Relaxed structures from a DFT study of the reaction O-H* + SiHCl3 → O-SiHCl2* + HCl (first ligand exchange) on amorphous InGaZnO4 with 6.9 OH per nm²

They can include metastable forms, forms that only their symmetry keeps from distorting, and reference structures, such as a clean host or a free molecule. Many lattices were held, and may come from another functional. Learned potentials proposed many of the starting structures, and made any amorphous part.

A slab (3 Cl, 12 Ga, 15 H, 12 In, 55 O, 1 Si and 12 Zn atoms), relaxed in r2SCAN+rVV10 with the first 49 atoms held:
110
Lattice="10.829 0 0 0.3179 10.7511 0 0 0 27.5" pbc="T T F"
H 6.159 1.301 6.038
H 9.985 6.903 6
O 6.706 1.677 6.732
H 1.831 8.44 6.737
O 10.09 6.826 6.95
O 8.868 9.608 7.05
H 6.772 5.285 7.134
O 2.513 8.651 7.381
H 3.297 10.146 7.561
Zn 3.717 7.121 7.902
Zn 6.086 3.032 8.03
O 6.423 4.947 7.963
O 2.601 5.678 8.016
In 7.698 0.346 8.124
Zn 0.766 6.134 8.088
Ga 9.493 8.29 8.071
O 3.888 10.652 8.162
O 5.386 7.717 8.442
O 4.489 2.702 9.114
O 0.259 7.92 9.051
O 1.716 3.176 9.243
Zn 1.709 9.127 9.236
Ga 4.83 9.322 9.173
O 7.258 2.042 9.269
In 2.622 1.39 9.402
H 9.552 5.044 9.396
O 10.501 5.272 9.447
O 6.345 10.305 9.376
O 8.415 7.617 9.45
In 3.377 4.463 9.578
In 6.727 6.307 9.645
O 9.246 10.389 9.787
O 0.994 0.127 9.881
O 3.435 8.629 10.243
In 5.629 1.426 10.6
O 8.09 4.944 10.619
O 4.987 5.459 10.582
Ga 10.218 0.599 10.681
O 9.913 2.411 10.734
Zn 8.079 2.971 10.749
In 10.23 7.105 10.838
In 7.68 9.351 10.783
In 0.573 3.853 10.89
O 3.678 0.929 11.12
O 2.184 5.177 11.183
Zn 4.381 7.154 11.381
O 6.287 7.765 11.385
O 6.467 2.804 11.964
Zn 2.419 8.977 11.968
O 6.63 0.111 11.974
O 0.603 8.39 12.06
O 1.544 2.349 12.214
O 10.389 5.499 12.203
Zn 5.668 4.574 12.282
O 8.812 8.3 12.264
O 10.019 0.336 12.527
Ga 8.663 4.944 12.465
Ga 2.932 1.241 12.868
O 3.345 7.374 12.939
Ga 7.188 7.521 13.14
Ga 10.178 9.328 13.084
O 8.867 3.231 13.217
O 7.117 5.667 13.156
In 2.347 5.443 13.275
O 2.971 10.152 13.354
In 10.732 2.193 13.51
In 6.565 1.312 13.596
O 4.248 4.582 13.647
O 4.437 1.66 13.926
H 0.723 7.314 13.958
Zn 4.155 8.67 14.136
O 6.029 8.715 14.06
O 1.008 4.155 14.496
O 1.201 6.769 14.604
O 1.536 1.343 14.707
Ga 4.733 3.267 14.818
O 8.289 7.74 14.765
O 10.64 9.616 14.843
Zn 1.729 10.202 14.878
O 6.593 2.959 15.034
O 7.49 0.122 15.074
Ga 8.384 3.45 15.056
O 9.141 5.087 15.283
Ga 7.242 9.172 15.376
O 9.753 2.228 15.546
Ga 10.948 5.538 15.593
Zn 9.271 0.376 15.752
H 4.036 9.046 15.784
In 1.447 2.8 16.126
Ga 8.391 6.597 16.246
O 3.598 3.259 16.331
Cl 4.069 6.582 16.472
O 1.901 9.193 16.523
Zn 10.854 8.599 16.658
H 3.674 4.088 16.83
O 10.165 6.88 16.789
O 0.935 4.59 17.08
O 7.165 5.578 17.094
Si 3.239 8.463 17.08
O 7.478 8.586 17.111
H 6.424 6.084 17.441
O 10.263 10.368 17.458
H 0.353 0.702 17.721
H 6.748 8.704 17.732
O 1.141 1.331 17.792
H 1.904 0.756 17.954
H 0.59 4.793 17.956
H 9.585 10.286 18.138
Cl 4.527 9.717 18.199
Cl 2.267 7.592 18.783

A slab (2 Cl, 12 Ga, 14 H, 12 In, 55 O, 1 Si and 12 Zn atoms), relaxed in r2SCAN+rVV10 with the first 49 atoms held:
108
Lattice="10.829 0 0 0.3179 10.7511 0 0 0 27.5" pbc="T T F"
H 6.159 1.301 6.038
H 9.985 6.903 6
O 6.706 1.677 6.732
H 1.831 8.44 6.737
O 10.09 6.826 6.95
O 8.868 9.608 7.05
H 6.772 5.285 7.134
O 2.513 8.651 7.381
H 3.297 10.146 7.561
Zn 3.717 7.121 7.902
Zn 6.086 3.032 8.03
O 6.423 4.947 7.963
O 2.601 5.678 8.016
In 7.698 0.346 8.124
Zn 0.766 6.134 8.088
Ga 9.493 8.29 8.071
O 3.888 10.652 8.162
O 5.386 7.717 8.442
O 4.489 2.702 9.114
O 0.259 7.92 9.051
O 1.716 3.176 9.243
Zn 1.709 9.127 9.236
Ga 4.83 9.322 9.173
O 7.258 2.042 9.269
In 2.622 1.39 9.402
H 9.552 5.044 9.396
O 10.501 5.272 9.447
O 6.345 10.305 9.376
O 8.415 7.617 9.45
In 3.377 4.463 9.578
In 6.727 6.307 9.645
O 9.246 10.389 9.787
O 0.994 0.127 9.881
O 3.435 8.629 10.243
In 5.629 1.426 10.6
O 8.09 4.944 10.619
O 4.987 5.459 10.582
Ga 10.218 0.599 10.681
O 9.913 2.411 10.734
Zn 8.079 2.971 10.749
In 10.23 7.105 10.838
In 7.68 9.351 10.783
In 0.573 3.853 10.89
O 3.678 0.929 11.12
O 2.184 5.177 11.183
Zn 4.381 7.154 11.381
O 6.287 7.765 11.385
O 6.467 2.804 11.964
Zn 2.419 8.977 11.968
O 0.557 8.512 11.889
O 6.575 0.068 11.977
O 1.546 2.364 12.124
O 10.402 5.534 12.216
Zn 5.663 4.571 12.299
Ga 8.678 4.969 12.447
O 9.964 0.346 12.533
O 8.758 8.311 12.484
Ga 2.905 1.195 12.877
O 3.309 7.319 12.909
Ga 7.095 7.53 13.071
Ga 10.278 9.34 13.117
O 8.906 3.287 13.218
O 7.174 5.704 13.225
In 2.308 5.424 13.287
O 3.051 10.104 13.331
In 10.763 2.182 13.461
In 6.577 1.279 13.594
O 4.266 4.603 13.678
O 4.471 1.645 13.887
O 6.011 8.442 14.234
Zn 4.097 8.619 14.161
O 1.643 1.335 14.466
O 0.98 4.07 14.535
Ga 4.748 3.233 14.788
O 1.326 6.611 14.823
O 10.803 9.605 14.871
O 7.517 0.008 14.983
O 6.622 2.945 15.028
Ga 8.423 3.382 15.041
Zn 1.889 10.292 15.204
H 1.861 7.292 15.288
O 9.769 2.137 15.483
O 9.134 4.992 15.535
Ga 7.013 9.229 15.568
Zn 9.251 0.331 15.786
Ga 0.229 5.371 15.759
O 8.324 7.984 15.817
O 2.918 8.686 15.751
In 1.507 2.555 16.119
O 3.636 3.152 16.3
Zn 10.277 8.458 16.362
H 3.4 8.811 16.577
Ga 8.528 6.351 16.669
H 3.76 3.864 16.94
O 5.817 9.541 16.938
O 1.453 0.662 17.034
O 10.365 6.679 17.01
O 0.984 4.284 17.2
O 10.063 10.124 17.42
H 0.663 0.406 17.537
O 7.243 5.728 17.752
H 0.504 4.335 18.034
H 9.425 10.077 18.142
Cl 6.636 1.325 18.184
H 6.885 6.427 18.31
Si 6.077 10.23 18.348
H 4.854 10.357 19.147
Cl 7.414 9.072 19.441

A slab (2 Cl, 12 Ga, 14 H, 12 In, 55 O, 1 Si and 12 Zn atoms), relaxed in r2SCAN+rVV10 with the first 49 atoms held:
108
Lattice="10.829 0 0 0.3179 10.7511 0 0 0 27.5" pbc="T T F"
H 6.159 1.301 6.038
H 9.985 6.903 6
O 6.706 1.677 6.732
H 1.831 8.44 6.737
O 10.09 6.826 6.95
O 8.868 9.608 7.05
H 6.772 5.285 7.134
O 2.513 8.651 7.381
H 3.297 10.146 7.561
Zn 3.717 7.121 7.902
Zn 6.086 3.032 8.03
O 6.423 4.947 7.963
O 2.601 5.678 8.016
In 7.698 0.346 8.124
Zn 0.766 6.134 8.088
Ga 9.493 8.29 8.071
O 3.888 10.652 8.162
O 5.386 7.717 8.442
O 4.489 2.702 9.114
O 0.259 7.92 9.051
O 1.716 3.176 9.243
Zn 1.709 9.127 9.236
Ga 4.83 9.322 9.173
O 7.258 2.042 9.269
In 2.622 1.39 9.402
H 9.552 5.044 9.396
O 10.501 5.272 9.447
O 6.345 10.305 9.376
O 8.415 7.617 9.45
In 3.377 4.463 9.578
In 6.727 6.307 9.645
O 9.246 10.389 9.787
O 0.994 0.127 9.881
O 3.435 8.629 10.243
In 5.629 1.426 10.6
O 8.09 4.944 10.619
O 4.987 5.459 10.582
Ga 10.218 0.599 10.681
O 9.913 2.411 10.734
Zn 8.079 2.971 10.749
In 10.23 7.105 10.838
In 7.68 9.351 10.783
In 0.573 3.853 10.89
O 3.678 0.929 11.12
O 2.184 5.177 11.183
Zn 4.381 7.154 11.381
O 6.287 7.765 11.385
O 6.467 2.804 11.964
Zn 2.419 8.977 11.968
O 0.557 8.511 11.89
O 6.586 0.074 11.979
O 1.54 2.362 12.125
O 10.405 5.536 12.217
Zn 5.665 4.569 12.294
Ga 8.678 4.978 12.443
O 9.958 0.345 12.534
O 8.758 8.305 12.491
Ga 2.895 1.192 12.876
O 3.313 7.326 12.909
Ga 7.086 7.534 13.07
Ga 10.277 9.338 13.115
O 8.903 3.297 13.214
O 7.175 5.706 13.228
In 2.306 5.438 13.28
O 3.047 10.106 13.328
In 10.754 2.184 13.46
In 6.552 1.268 13.61
O 4.252 4.595 13.651
O 4.457 1.646 13.896
O 6.016 8.439 14.226
Zn 4.096 8.623 14.182
O 1.621 1.326 14.466
O 0.973 4.073 14.534
Ga 4.723 3.244 14.784
O 1.333 6.619 14.819
O 10.764 9.602 14.88
O 7.448 0.015 15.049
O 6.605 2.956 15.044
Ga 8.41 3.397 15.028
Zn 1.88 10.29 15.216
H 1.867 7.302 15.288
O 9.743 2.144 15.48
O 9.125 5.015 15.523
O 2.882 8.685 15.746
Ga 6.891 9.25 15.651
Zn 9.219 0.332 15.753
Ga 0.241 5.384 15.75
O 8.22 8.024 16.013
In 1.492 2.556 16.115
O 3.612 3.157 16.3
Zn 10.237 8.488 16.392
H 3.438 8.823 16.529
Cl 4.814 6.136 16.643
Ga 8.559 6.356 16.686
H 3.642 3.993 16.788
O 5.537 9.546 16.831
O 1.418 0.676 17.038
O 10.377 6.698 17.003
H 5.497 10.462 17.124
O 0.984 4.298 17.189
O 10.023 10.164 17.432
H 0.629 0.427 17.546
O 7.477 5.638 17.948
H 0.549 4.38 18.044
H 9.368 10.116 18.134
Si 5.947 5.788 18.348
H 5.415 4.56 18.955
Cl 5.611 7.336 19.625

A slab (2 Cl, 12 Ga, 14 H, 12 In, 55 O, 1 Si and 12 Zn atoms), relaxed in r2SCAN+rVV10 with the first 49 atoms held:
108
Lattice="10.829 0 0 0.3179 10.7511 0 0 0 27.5" pbc="T T F"
H 6.159 1.301 6.038
H 9.985 6.903 6
O 6.706 1.677 6.732
H 1.832 8.44 6.737
O 10.09 6.826 6.95
O 8.868 9.608 7.05
H 6.772 5.285 7.134
O 2.513 8.651 7.381
H 3.297 10.146 7.561
Zn 3.717 7.121 7.902
Zn 6.086 3.032 8.03
O 6.423 4.947 7.963
O 2.601 5.678 8.016
In 7.698 0.346 8.124
Zn 0.766 6.134 8.088
Ga 9.493 8.29 8.071
O 3.888 10.652 8.162
O 5.386 7.717 8.442
O 4.489 2.702 9.114
O 0.259 7.92 9.051
O 1.716 3.176 9.243
Zn 1.709 9.127 9.236
Ga 4.83 9.322 9.173
O 7.258 2.042 9.269
In 2.622 1.39 9.402
H 9.552 5.044 9.396
O 10.501 5.272 9.447
O 8.415 7.617 9.45
O 6.345 10.305 9.376
In 3.377 4.463 9.578
In 6.727 6.307 9.645
O 9.246 10.39 9.787
O 0.994 0.127 9.881
O 3.435 8.628 10.243
In 5.629 1.426 10.6
O 8.09 4.944 10.619
O 4.987 5.459 10.582
Ga 10.218 0.599 10.681
O 9.913 2.411 10.734
Zn 8.079 2.971 10.749
In 10.23 7.105 10.838
In 7.68 9.351 10.783
In 0.573 3.853 10.89
O 3.678 0.929 11.12
O 2.184 5.177 11.183
Zn 4.381 7.154 11.381
O 6.286 7.765 11.385
O 6.467 2.804 11.964
Zn 2.419 8.978 11.968
O 0.559 8.511 11.886
O 6.593 0.077 11.976
O 1.539 2.364 12.127
O 10.402 5.538 12.219
Zn 5.66 4.565 12.297
Ga 8.674 4.981 12.442
O 9.955 0.347 12.532
O 8.76 8.307 12.482
Ga 2.895 1.192 12.874
O 3.31 7.317 12.911
Ga 7.09 7.54 13.077
Ga 10.277 9.339 13.106
O 8.906 3.307 13.223
O 7.173 5.711 13.232
In 2.298 5.429 13.283
O 3.042 10.105 13.329
In 10.753 2.182 13.462
In 6.548 1.262 13.61
O 4.237 4.572 13.645
O 4.458 1.64 13.885
O 6.013 8.482 14.204
Zn 4.095 8.617 14.173
O 1.624 1.33 14.467
O 0.965 4.068 14.544
Ga 4.72 3.234 14.79
O 1.326 6.611 14.827
O 10.779 9.61 14.866
O 6.601 2.947 15.043
Ga 8.405 3.382 15.034
O 7.436 0.023 15.068
Zn 1.887 10.291 15.211
H 1.871 7.286 15.293
O 9.741 2.128 15.475
O 9.115 4.976 15.595
Ga 6.922 9.226 15.642
O 2.901 8.691 15.749
Zn 9.218 0.321 15.754
Ga 0.24 5.367 15.769
O 8.27 7.984 15.861
In 1.487 2.546 16.124
O 3.615 3.065 16.296
Zn 10.269 8.468 16.346
Cl 4.969 6.095 16.37
H 3.446 8.809 16.541
Ga 8.566 6.374 16.686
O 1.404 0.659 17.04
H 3.806 3.694 17.005
O 10.387 6.697 17.008
O 5.677 9.395 16.962
O 0.972 4.278 17.206
H 5.608 10.302 17.28
O 10.012 10.126 17.416
H 0.611 0.405 17.537
O 7.456 5.895 18.038
H 0.525 4.347 18.056
H 9.361 10.07 18.122
Si 5.88 5.974 18.22
Cl 5.184 4.226 19.061
H 5.396 7.079 19.052

A slab (2 Cl, 12 Ga, 14 H, 12 In, 55 O, 1 Si and 12 Zn atoms), relaxed in r2SCAN+rVV10 with the first 49 atoms held:
108
Lattice="10.829 0 0 0.3179 10.7511 0 0 0 27.5" pbc="T T F"
H 6.159 1.301 6.038
H 9.985 6.903 6
O 6.706 1.677 6.732
H 1.832 8.44 6.737
O 10.09 6.826 6.95
O 8.868 9.608 7.05
H 6.772 5.285 7.134
O 2.513 8.651 7.381
H 3.297 10.146 7.561
Zn 3.717 7.121 7.902
Zn 6.086 3.032 8.03
O 6.423 4.947 7.963
O 2.601 5.678 8.016
In 7.698 0.346 8.124
Zn 0.766 6.134 8.088
Ga 9.493 8.29 8.071
O 3.888 10.652 8.162
O 5.386 7.717 8.442
O 4.489 2.702 9.114
O 0.259 7.92 9.051
O 1.716 3.176 9.243
Zn 1.709 9.127 9.236
Ga 4.83 9.322 9.173
O 7.258 2.042 9.269
In 2.622 1.39 9.402
H 9.552 5.044 9.396
O 10.501 5.272 9.447
O 8.415 7.617 9.45
O 6.345 10.305 9.376
In 3.377 4.463 9.578
In 6.727 6.307 9.645
O 9.246 10.39 9.787
O 0.994 0.127 9.881
O 3.435 8.628 10.243
In 5.629 1.426 10.6
O 8.09 4.944 10.619
O 4.987 5.459 10.582
Ga 10.218 0.599 10.681
O 9.913 2.411 10.734
Zn 8.079 2.971 10.749
In 10.23 7.105 10.838
In 7.68 9.351 10.783
In 0.573 3.853 10.89
O 3.678 0.929 11.12
O 2.184 5.177 11.183
Zn 4.381 7.154 11.381
O 6.286 7.765 11.385
O 6.467 2.804 11.964
Zn 2.419 8.978 11.968
O 0.556 8.513 11.887
O 6.578 0.068 11.975
O 1.546 2.359 12.124
O 10.4 5.528 12.213
Zn 5.658 4.571 12.297
O 9.964 0.345 12.534
Ga 8.676 4.97 12.451
O 8.754 8.31 12.492
Ga 2.908 1.191 12.878
O 3.314 7.319 12.909
Ga 7.087 7.533 13.075
Ga 10.278 9.338 13.118
O 8.897 3.278 13.211
O 7.166 5.705 13.222
In 2.304 5.431 13.282
O 3.056 10.099 13.337
In 10.763 2.182 13.46
In 6.589 1.287 13.587
O 4.258 4.6 13.678
O 4.483 1.648 13.866
O 6.014 8.451 14.248
Zn 4.098 8.613 14.171
O 1.637 1.33 14.469
O 1.017 4.066 14.538
Ga 4.75 3.237 14.781
O 1.262 6.629 14.764
O 10.794 9.598 14.876
O 7.537 0.02 14.974
O 6.622 2.936 15.045
Ga 8.422 3.393 15.038
H 1.802 7.324 15.21
Zn 1.889 10.295 15.21
O 9.77 2.15 15.482
O 9.148 5.019 15.458
Ga 7.018 9.261 15.574
Ga 0.226 5.376 15.741
O 2.842 8.638 15.706
Zn 9.281 0.334 15.763
O 8.289 7.99 15.88
In 1.524 2.573 16.114
O 3.656 3.168 16.31
Zn 10.26 8.454 16.375
H 3.211 8.58 16.595
Ga 8.521 6.325 16.654
O 5.857 9.701 16.929
O 1.486 0.679 17.044
O 10.35 6.672 17.008
H 4.109 2.78 17.068
O 0.916 4.269 17.187
O 10.053 10.133 17.42
H 0.705 0.431 17.565
O 7.296 5.503 17.667
H 0.438 4.328 18.02
H 6.667 6.097 18.09
H 9.386 10.07 18.113
Si 5.644 9.269 18.435
Cl 4.49 7.556 18.54
H 4.979 10.291 19.25
Cl 7.434 8.797 19.355
